Relaxed structures from a DFT study of the gas-phase ligand exchange WH2Cp2 + Zn(C2H5)2 → WH(C2H5)Cp2 + ZnH(C2H5)

They can include metastable forms and fragments. Learned potentials proposed many of the starting structures.

A free molecule (12 C, 16 H and 1 W atoms, singlet), relaxed in ωB97X-D3(BJ):
29
pbc="F F F"
W -0.309 -0.36 0.09
C -0.485 1.812 -0.449
H -1.095 1.909 -1.362
H -1.094 2.325 0.312
C 0.833 2.565 -0.638
H 0.684 3.629 -0.901
H 1.452 2.543 0.275
H 1.449 2.118 -1.436
C -1.099 -1.06 -1.988
H -2.111 -0.857 -2.329
C 0.033 -0.255 -2.248
H 0.028 0.681 -2.801
C 1.168 -0.818 -1.609
H 2.188 -0.444 -1.666
C 0.721 -2.03 -0.971
H 1.362 -2.749 -0.469
C -0.692 -2.177 -1.188
H -1.318 -3.016 -0.893
C 0.033 0.823 2.109
H 0.028 1.909 2.162
C -1.1 -0.01 2.253
H -2.112 0.33 2.46
C -0.693 -1.371 2.067
H -1.32 -2.251 2.197
C 0.72 -1.343 1.807
H 1.36 -2.214 1.7
C 1.167 0.026 1.807
H 2.188 0.383 1.684
H -1.987 -0.099 0.026

The reactants' complex (14 C, 22 H, 1 W and 1 Zn atoms, singlet), relaxed in ωB97X-D3(BJ):
38
pbc="F F F"
W 0.911 -0.883 -0.209
C 2.38 -0.307 -1.849
H 3.347 0.156 -1.665
C 1.172 0.379 -2.167
H 1.035 1.457 -2.183
C 0.155 -0.575 -2.399
H -0.882 -0.34 -2.628
C 0.702 -1.884 -2.233
H 0.179 -2.823 -2.403
C 2.092 -1.713 -1.91
H 2.817 -2.515 -1.793
C 2.115 -2.364 0.949
H 2.871 -2.997 0.491
C 2.349 -1.072 1.535
H 3.299 -0.547 1.607
C 1.11 -0.651 2.108
H 0.929 0.294 2.615
C 0.133 -1.644 1.867
H -0.913 -1.576 2.154
C 0.733 -2.711 1.137
H 0.244 -3.637 0.843
H 0.828 0.786 0.192
H -0.805 -0.809 -0.198
Zn -1.194 1.156 0.273
C -1.354 2.429 -1.27
H -2.387 2.824 -1.281
H -1.222 1.957 -2.261
C -0.38 3.61 -1.129
H -0.563 4.173 -0.198
H 0.676 3.282 -1.08
H -0.446 4.34 -1.958
C -2.078 0.898 2.055
H -2.463 1.878 2.391
H -1.391 0.575 2.859
C -3.257 -0.085 1.963
H -4.02 0.268 1.247
H -3.777 -0.245 2.927
H -2.946 -1.083 1.602
